Relaxed crystal structures

Al3C (R-3m), relaxed in r2SCAN:
{"group": "R-3m", "cell": {"a": 3.046, "c": 19.858}, "sites": [["Al", "3a", 0, 0, 0], ["Al", "6c", 0, 0, 0.219], ["C", "3b", 0, 0, 0.5]]}

Ti2CSb (R-3m), relaxed in r2SCAN:
{"group": "R-3m", "cell": {"a": 3.233, "c": 20.174}, "sites": [["Sb", "3a", 0, 0, 0], ["Ti", "6c", 0, 0, 0.2192], ["C", "3b", 0, 0, 0.5]]}

Sc2CBi (R-3m), relaxed in r2SCAN:
{"group": "R-3m", "cell": {"a": 3.452, "c": 21.944}, "sites": [["Bi", "3a", 0, 0, 0], ["Sc", "6c", 0, 0, 0.2202], ["C", "3b", 0, 0, 0.5]]}

V2CSb (R-3m), relaxed in r2SCAN:
{"group": "R-3m", "cell": {"a": 3.165, "c": 19.089}, "sites": [["Sb", "3a", 0, 0, 0], ["V", "6c", 0, 0, 0.2164], ["C", "3b", 0, 0, 0.5]]}

Al2SiC (R-3m), relaxed in r2SCAN:
{"group": "R-3m", "cell": {"a": 3.046, "c": 18.812}, "sites": [["Si", "3a", 0, 0, 0], ["Al", "6c", 0, 0, 0.2218], ["C", "3b", 0, 0, 0.5]]}

VCrC2 (R-3m), relaxed in r2SCAN:
{"group": "R-3m", "cell": {"a": 2.943, "c": 14.217}, "sites": [["V", "3a", 0, 0, 0], ["Cr", "3b", 0, 0, 0.5], ["C", "6c", 0, 0, 0.2504]]}

Sc2CSb (R-3m), relaxed in r2SCAN:
{"group": "R-3m", "cell": {"a": 3.422, "c": 21.382}, "sites": [["Sb", "3a", 0, 0, 0], ["Sc", "6c", 0, 0, 0.2224], ["C", "3b", 0, 0, 0.5]]}
